Relaxed structures from a DFT study of interstitial Ni at the 90° Shockley partial in Si (Fd-3m)

They can include metastable forms and reference structures, such as a clean host or a free molecule. Learned potentials proposed many of the starting structures, and made any amorphous part.

The defect in the dipole's cell (NiSi576), relaxed in r2SCAN:
577
Lattice="18.8602 -18.9094 0.0129 21.0645 18.9094 -0.0214 0 0 15.3992" pbc="T T T"
Si 19.639 -16.149 0.018
Si 21.827 -15.348 0.019
Si 15.073 -12.992 0.014
Si 21.737 -12.991 0.014
Si 17.294 -12.199 0.016
Si 23.922 -12.163 0.012
Si 10.55 -9.861 0.017
Si 17.264 -9.835 0.012
Si 23.898 -9.821 0.009
Si 19.489 -9.051 0.011
Si 19.521 -6.691 0.012
Si 26.127 -6.701 0
Si 8.258 -5.882 0.01
Si 15.072 -5.895 0.005
Si 21.749 -5.902 0.008
Si 28.339 -5.933 0.023
Si 28.387 -3.587 0.027
Si 15.17 -3.529 0.005
Si 21.855 -3.543 0.01
Si 3.677 -2.757 0.02
Si 17.444 -2.757 0.005
Si 24.089 -2.753 0.002
Si 17.741 -0.408 0.014
Si 1.08 0.397 0.029
Si 19.979 0.397 -0.004
Si 20.26 2.747 0.007
Si 34.014 2.706 0.009
Si 7.338 2.788 0.001
Si 13.745 2.892 0.017
Si 22.51 3.544 0.007
Si 15.955 3.601 0.007
Si 36.222 3.554 0.003
Si 29.359 5.843 0.025
Si 16.017 5.935 0.01
Si 22.617 5.903 0.005
Si 31.611 6.649 -0.002
Si 18.227 6.709 0.003
Si 24.861 6.68 0.008
Si 24.892 9.047 0.004
Si 11.643 9.054 -0.007
Si 18.248 9.055 0.005
Si 13.856 9.797 0.034
Si 20.455 9.849 -0.001
Si 27.127 9.831 0.014
Si 20.42 12.205 -0.004
Si 27.102 12.206 0.001
Si 16.02 12.944 -0.012
Si 22.629 12.996 -0.005
Si 22.533 15.354 -0.008
Si 18.098 16.132 -0.013
Si 30.6 -2.859 0.103
Si 3.345 -0.398 0.081
Si 7.629 0.426 0.071
Si 29.321 3.449 0.055
Si 13.841 12.125 0.079
Si 13.35 0.61 0.263
Si 31.169 -0.587 0.663
Si 11.136 0.614 1.254
Si 33.356 -0.599 1.674
Si 11.72 -3.423 1.806
Si 10.578 2.864 1.76
Si 16.322 -16.144 1.94
Si 18.523 -15.344 1.944
Si 18.423 -12.987 1.938
Si 25.024 -12.96 1.923
Si 13.897 -12.253 1.937
Si 20.63 -12.198 1.937
Si 13.893 -9.861 1.93
Si 20.598 -9.841 1.933
Si 27.188 -9.82 1.907
Si 16.134 -9.061 1.939
Si 29.406 -9.096 1.926
Si 9.431 -9.038 1.943
Si 22.806 -9.043 1.935
Si 29.401 -6.775 1.933
Si 16.168 -6.685 1.941
Si 22.836 -6.692 1.933
Si 9.435 -6.634 1.93
Si 18.416 -5.907 1.938
Si 25.051 -5.911 1.926
Si 11.687 -5.822 1.869
Si 25.143 -3.559 1.928
Si 4.832 -3.534 1.948
Si 18.521 -3.544 1.941
Si 33.754 -2.89 1.932
Si 20.772 -2.752 1.932
Si 14.058 -2.701 1.909
Si 21.047 -0.4 1.916
Si 27.612 -0.434 1.89
Si 23.317 0.39 1.869
Si 37.707 0.404 1.913
Si 23.62 2.74 1.921
Si 4.074 2.761 1.934
Si 16.969 2.753 1.938
Si 32.733 3.385 1.927
Si 19.194 3.545 1.934
Si 25.913 3.493 1.919
Si 6.226 3.607 1.905
Si 12.712 3.726 1.922
Si 32.721 5.801 1.919
Si 19.298 5.9 1.93
Si 25.988 5.87 1.923
Si 12.735 6.032 1.932
Si 14.953 6.726 1.939
Si 21.522 6.697 1.929
Si 8.342 6.766 1.862
Si 28.266 9.034 1.939
Si 21.555 9.057 1.927
Si 17.153 9.846 1.929
Si 23.78 9.847 1.926
Si 17.116 12.19 1.926
Si 23.754 12.212 1.923
Si 19.308 12.988 1.922
Si 25.977 13.009 1.926
Si 19.208 15.338 1.913
Si 21.393 16.144 1.915
Si 21.079 18.503 1.926
Si 31.588 -5.994 2.011
Si 27.36 -2.79 1.958
Si 7.056 -2.706 1.956
Si 14.531 -0.374 2.01
Si 4.478 0.414 2
Si 16.75 0.399 1.962
Si 30.387 2.635 2.025
Si 28.248 6.636 1.964
Si 14.959 9.05 1.954
Si 31.575 -3.661 2.06
Si 6.791 -0.34 2.107
Si 29.809 0.324 2.331
Si 11.234 -0.343 3.463
Si 34.259 0.342 3.687
Si 9.468 3.682 3.695
Si 26.09 -9.07 3.839
Si 12.776 -9.03 3.846
Si 12.793 -6.631 3.825
Si 24.079 -2.76 3.849
Si 10.658 -2.649 3.754
Si 24.297 -0.405 3.827
Si 36.569 -0.415 3.787
Si 1.102 0.405 3.846
Si 26.516 0.368 3.782
Si 33.986 2.707 3.828
Si 13.686 2.78 3.828
Si 22.525 3.54 3.847
Si 36.21 3.534 3.835
Si 22.629 5.904 3.848
Si 9.45 6.007 3.764
Si 24.876 6.685 3.845
Si 24.909 9.061 3.846
Si 20.412 12.194 3.847
Si 27.145 12.254 3.847
Si 22.619 12.986 3.846
Si 22.517 15.343 3.84
Si 18.108 16.147 3.837
Si 19.646 -16.145 3.868
Si 21.832 -15.342 3.87
Si 15.065 -13.009 3.858
Si 21.734 -12.991 3.862
Si 17.288 -12.212 3.861
Si 23.927 -12.194 3.857
Si 10.547 -9.87 3.862
Si 23.891 -9.851 3.856
Si 17.263 -9.848 3.859
Si 19.489 -9.06 3.858
Si 19.523 -6.7 3.857
Si 26.094 -6.742 3.85
Si 28.309 -6.039 3.855
Si 15.055 -5.87 3.864
Si 21.747 -5.905 3.856
Si 8.321 -5.802 3.864
Si 28.333 -3.731 3.866
Si 34.818 -3.611 3.882
Si 15.129 -3.493 3.87
Si 21.852 -3.55 3.853
Si 8.309 -3.388 3.854
Si 3.653 -2.765 3.863
Si 17.424 -2.744 3.867
Si 3.333 -0.405 3.87
Si 17.726 -0.396 3.923
Si 13.431 0.423 3.902
Si 19.998 0.395 3.875
Si 20.274 2.747 3.856
Si 26.987 2.696 3.877
Si 7.294 2.892 3.856
Si 15.903 3.547 3.859
Si 29.357 5.818 3.913
Si 15.996 5.898 3.862
Si 31.608 6.634 3.853
Si 18.209 6.687 3.853
Si 11.643 6.772 3.852
Si 18.238 9.037 3.85
Si 11.638 9.092 3.859
Si 13.854 9.82 3.873
Si 20.445 9.838 3.852
Si 27.149 9.862 3.856
Si 13.837 12.146 3.9
Si 16.018 12.956 3.86
Si 30.466 -2.863 4.012
Si 29.326 3.415 3.974
Si 7.703 0.602 4.123
Si 29.902 -0.618 4.542
Si 9.907 0.607 5.123
Si 27.692 -0.615 5.534
Si 10.445 2.85 5.628
Si 11.71 -3.434 5.739
Si 33.412 -0.43 5.717
Si 37.699 0.397 5.706
Si 8.357 6.747 5.714
Si 21.103 18.511 5.743
Si 16.299 -16.153 5.786
Si 18.507 -15.356 5.792
Si 18.413 -12.997 5.789
Si 25.023 -12.945 5.796
Si 13.94 -12.205 5.783
Si 20.622 -12.207 5.788
Si 20.588 -9.852 5.786
Si 13.915 -9.83 5.77
Si 27.195 -9.829 5.76
Si 22.796 -9.06 5.78
Si 29.4 -9.065 5.794
Si 9.429 -9.046 5.788
Si 16.151 -9.047 5.781
Si 16.182 -6.68 5.778
Si 22.818 -6.714 5.782
Si 29.398 -6.743 5.802
Si 9.433 -6.645 5.785
Si 31.602 -6 5.839
Si 18.427 -5.905 5.781
Si 25.029 -5.944 5.776
Si 11.681 -5.831 5.763
Si 25.092 -3.609 5.78
Si 4.815 -3.55 5.78
Si 18.536 -3.547 5.78
Si 27.302 -2.898 5.774
Si 20.787 -2.752 5.781
Si 33.704 -2.793 5.783
Si 7.025 -2.708 5.771
Si 14.019 -2.697 5.818
Si 21.069 -0.402 5.793
Si 4.317 0.408 5.822
Si 16.591 0.403 5.846
Si 23.309 0.401 5.777
Si 16.957 2.743 5.784
Si 4.078 2.773 5.782
Si 23.602 2.752 5.782
Si 19.19 3.538 5.777
Si 25.876 3.525 5.782
Si 32.857 3.509 5.786
Si 6.235 3.63 5.8
Si 12.658 3.582 5.754
Si 12.703 5.928 5.762
Si 19.296 5.897 5.777
Si 25.974 5.892 5.78
Si 32.784 5.882 5.774
Si 14.915 6.694 5.782
Si 21.523 6.688 5.774
Si 28.23 6.661 5.809
Si 14.936 9.035 5.794
Si 21.555 9.049 5.773
Si 28.258 9.048 5.786
Si 17.144 9.816 5.775
Si 23.78 9.836 5.772
Si 17.12 12.157 5.771
Si 23.748 12.201 5.768
Si 19.304 12.988 5.77
Si 25.969 12.996 5.769
Si 19.216 15.345 5.765
Si 21.403 16.148 5.766
Si 31.579 -3.677 5.887
Si 6.526 -0.373 5.883
Si 14.267 -0.336 5.947
Si 30.635 2.678 5.889
Si 31.228 0.37 6.183
Si 9.813 -0.374 7.308
Si 10.408 -2.681 7.596
Si 24.46 -0.411 7.647
Si 26.785 0.33 7.554
Si 34.517 0.373 7.602
Si 9.464 3.674 7.587
Si 9.442 5.997 7.641
Si 19.64 -16.149 7.718
Si 21.828 -15.348 7.719
Si 15.072 -12.994 7.714
Si 21.738 -12.99 7.713
Si 17.293 -12.2 7.716
Si 23.923 -12.161 7.712
Si 10.549 -9.862 7.715
Si 17.263 -9.835 7.712
Si 23.9 -9.82 7.708
Si 12.785 -9.051 7.697
Si 19.489 -9.051 7.711
Si 26.107 -9.039 7.685
Si 12.815 -6.665 7.674
Si 19.522 -6.691 7.712
Si 26.129 -6.699 7.701
Si 8.258 -5.882 7.708
Si 15.071 -5.896 7.705
Si 21.75 -5.901 7.709
Si 28.341 -5.931 7.723
Si 28.388 -3.586 7.737
Si 34.811 -3.633 7.681
Si 8.184 -3.509 7.697
Si 15.17 -3.53 7.704
Si 21.858 -3.542 7.711
Si 3.676 -2.756 7.72
Si 17.444 -2.757 7.705
Si 24.095 -2.754 7.705
Si 17.742 -0.409 7.714
Si 36.726 -0.409 7.663
Si 1.082 0.398 7.73
Si 19.98 0.397 7.696
Si 20.26 2.747 7.706
Si 27.026 2.692 7.669
Si 34.015 2.708 7.713
Si 7.339 2.79 7.701
Si 13.744 2.892 7.715
Si 29.335 3.428 7.749
Si 22.509 3.543 7.705
Si 15.955 3.6 7.704
Si 36.225 3.551 7.704
Si 29.363 5.828 7.722
Si 16.017 5.934 7.704
Si 22.617 5.902 7.703
Si 31.609 6.646 7.697
Si 11.646 6.739 7.682
Si 18.226 6.709 7.702
Si 24.861 6.679 7.705
Si 24.892 9.047 7.702
Si 11.643 9.061 7.69
Si 18.248 9.056 7.703
Si 13.85 9.821 7.721
Si 20.455 9.849 7.698
Si 27.127 9.832 7.711
Si 20.42 12.205 7.696
Si 27.101 12.207 7.699
Si 16.021 12.941 7.687
Si 22.628 12.996 7.695
Si 22.532 15.355 7.694
Si 18.106 16.135 7.688
Si 3.347 -0.397 7.781
Si 7.629 0.428 7.771
Si 13.828 12.154 7.75
Si 30.603 -2.858 7.854
Si 13.35 0.61 7.962
Si 31.138 -0.615 8.368
Si 11.136 0.614 8.953
Si 33.342 -0.605 9.362
Si 11.72 -3.423 9.505
Si 10.578 2.864 9.459
Si 16.323 -16.144 9.642
Si 18.524 -15.343 9.644
Si 18.424 -12.986 9.638
Si 25.024 -12.96 9.622
Si 13.898 -12.251 9.637
Si 20.631 -12.197 9.636
Si 13.894 -9.859 9.629
Si 20.599 -9.841 9.633
Si 27.187 -9.821 9.606
Si 16.134 -9.06 9.639
Si 29.404 -9.096 9.626
Si 9.431 -9.037 9.641
Si 22.807 -9.041 9.634
Si 29.4 -6.776 9.633
Si 16.168 -6.684 9.641
Si 22.837 -6.691 9.633
Si 9.435 -6.633 9.629
Si 18.416 -5.907 9.637
Si 25.053 -5.909 9.627
Si 11.687 -5.822 9.568
Si 25.15 -3.557 9.632
Si 4.832 -3.534 9.648
Si 18.521 -3.544 9.64
Si 33.752 -2.895 9.622
Si 20.772 -2.751 9.631
Si 14.058 -2.701 9.608
Si 21.048 -0.4 9.615
Si 27.628 -0.429 9.6
Si 23.32 0.39 9.567
Si 37.708 0.404 9.616
Si 23.619 2.74 9.618
Si 4.075 2.761 9.633
Si 16.968 2.754 9.635
Si 32.732 3.393 9.629
Si 19.194 3.546 9.633
Si 25.91 3.494 9.613
Si 6.226 3.607 9.605
Si 12.712 3.726 9.62
Si 32.722 5.807 9.619
Si 19.298 5.901 9.628
Si 25.987 5.871 9.62
Si 12.735 6.032 9.629
Si 14.953 6.726 9.629
Si 21.521 6.697 9.627
Si 8.342 6.766 9.561
Si 14.959 9.05 9.634
Si 28.265 9.037 9.634
Si 21.555 9.057 9.626
Si 17.153 9.846 9.628
Si 23.779 9.847 9.625
Si 17.116 12.19 9.627
Si 23.753 12.212 9.623
Si 19.307 12.989 9.622
Si 25.977 13.009 9.625
Si 19.204 15.34 9.618
Si 21.391 16.144 9.617
Si 21.079 18.503 9.626
Si 31.594 -6.016 9.711
Si 27.369 -2.785 9.67
Si 7.056 -2.706 9.655
Si 14.531 -0.373 9.709
Si 4.478 0.414 9.7
Si 16.749 0.4 9.661
Si 30.388 2.637 9.733
Si 28.247 6.64 9.653
Si 31.585 -3.693 9.785
Si 6.791 -0.34 9.806
Si 29.829 0.321 10.052
Si 11.234 -0.343 11.162
Si 34.252 0.348 11.371
Si 9.467 3.679 11.394
Si 26.092 -9.068 11.539
Si 12.777 -9.027 11.546
Si 12.793 -6.628 11.524
Si 24.077 -2.759 11.548
Si 10.659 -2.649 11.453
Si 24.297 -0.404 11.527
Si 36.562 -0.414 11.485
Si 1.102 0.405 11.546
Si 26.514 0.374 11.481
Si 33.987 2.715 11.524
Si 13.686 2.78 11.527
Si 22.523 3.541 11.545
Si 36.211 3.539 11.536
Si 22.628 5.905 11.547
Si 9.449 6.002 11.463
Si 24.875 6.685 11.543
Si 18.237 9.037 11.549
Si 24.909 9.062 11.545
Si 20.411 12.194 11.547
Si 27.145 12.254 11.546
Si 22.618 12.986 11.546
Si 22.516 15.342 11.54
Si 18.094 16.147 11.541
Si 19.646 -16.145 11.568
Si 21.832 -15.342 11.569
Si 15.067 -13.005 11.558
Si 21.735 -12.991 11.562
Si 17.29 -12.21 11.561
Si 23.927 -12.194 11.557
Si 10.548 -9.865 11.561
Si 17.265 -9.846 11.558
Si 23.892 -9.85 11.555
Si 19.49 -9.059 11.558
Si 19.523 -6.7 11.557
Si 26.1 -6.738 11.55
Si 28.314 -6.024 11.553
Si 15.056 -5.868 11.563
Si 21.747 -5.904 11.556
Si 8.321 -5.802 11.563
Si 28.353 -3.71 11.584
Si 34.798 -3.606 11.582
Si 15.129 -3.492 11.569
Si 21.851 -3.549 11.552
Si 8.309 -3.388 11.553
Si 3.652 -2.767 11.563
Si 17.423 -2.743 11.566
Si 3.333 -0.406 11.569
Si 17.725 -0.394 11.622
Si 13.431 0.424 11.601
Si 19.997 0.396 11.573
Si 20.273 2.748 11.555
Si 26.975 2.704 11.574
Si 7.293 2.89 11.556
Si 15.903 3.55 11.556
Si 29.353 5.841 11.606
Si 15.995 5.901 11.557
Si 31.609 6.642 11.551
Si 18.209 6.687 11.552
Si 11.641 6.765 11.55
Si 11.636 9.084 11.556
Si 13.862 9.786 11.566
Si 20.445 9.838 11.551
Si 27.149 9.863 11.553
Si 13.856 12.102 11.578
Si 16.019 12.959 11.562
Si 30.505 -2.888 11.734
Si 29.302 3.448 11.653
Si 7.702 0.6 11.823
Si 29.888 -0.576 12.294
Si 9.906 0.605 12.823
Si 27.682 -0.603 13.239
Si 10.445 2.849 13.327
Si 11.71 -3.434 13.438
Si 33.403 -0.379 13.407
Si 37.694 0.397 13.404
Si 8.351 6.735 13.413
Si 21.1 18.511 13.442
Si 16.298 -16.152 13.486
Si 18.506 -15.355 13.492
Si 18.413 -12.996 13.489
Si 25.018 -12.951 13.495
Si 13.945 -12.197 13.482
Si 20.622 -12.207 13.488
Si 20.588 -9.852 13.486
Si 13.918 -9.823 13.469
Si 27.184 -9.845 13.459
Si 22.796 -9.06 13.479
Si 29.388 -9.094 13.494
Si 9.429 -9.045 13.489
Si 16.154 -9.043 13.481
Si 29.368 -6.777 13.501
Si 16.183 -6.677 13.478
Si 22.818 -6.714 13.481
Si 9.433 -6.644 13.485
Si 31.601 -6.162 13.536
Si 18.428 -5.904 13.481
Si 25.029 -5.944 13.474
Si 11.681 -5.83 13.463
Si 4.816 -3.551 13.479
Si 25.089 -3.609 13.478
Si 18.535 -3.546 13.479
Si 27.294 -2.889 13.477
Si 20.785 -2.751 13.48
Si 33.672 -2.818 13.489
Si 7.026 -2.709 13.47
Si 14.019 -2.695 13.518
Ni 31.52 -1.676 13.501
Si 21.066 -0.401 13.491
Si 4.316 0.406 13.521
Si 16.591 0.405 13.545
Si 23.305 0.404 13.474
Si 16.956 2.747 13.484
Si 4.076 2.769 13.482
Si 23.599 2.754 13.481
Si 19.19 3.538 13.476
Si 25.871 3.531 13.482
Si 32.858 3.523 13.481
Si 6.232 3.625 13.5
Si 12.658 3.58 13.454
Si 12.703 5.925 13.462
Si 19.296 5.897 13.476
Si 25.971 5.897 13.479
Si 32.79 5.895 13.471
Si 14.917 6.688 13.484
Si 21.523 6.688 13.473
Si 28.227 6.67 13.508
Si 14.94 9.026 13.498
Si 21.555 9.049 13.473
Si 28.257 9.054 13.486
Si 17.145 9.815 13.475
Si 23.78 9.835 13.472
Si 17.119 12.157 13.472
Si 23.749 12.2 13.468
Si 19.304 12.988 13.47
Si 25.97 12.994 13.469
Si 19.21 15.345 13.464
Si 21.399 16.147 13.465
Si 31.593 -3.888 13.597
Si 6.525 -0.375 13.583
Si 14.267 -0.335 13.646
Si 30.606 2.765 13.566
Si 31.247 0.538 13.978
Si 9.813 -0.374 15.009
Si 10.408 -2.682 15.296
Si 24.45 -0.409 15.345
Si 26.77 0.337 15.251
Si 34.519 0.37 15.306
Si 9.463 3.672 15.287
Si 9.44 5.994 15.341
Si 12.786 -9.049 15.397
Si 26.106 -9.041 15.385
Si 12.815 -6.664 15.374
Si 34.796 -3.628 15.384
Si 8.184 -3.509 15.398
Si 36.725 -0.413 15.361
Si 27.019 2.698 15.369
Si 11.645 6.733 15.383
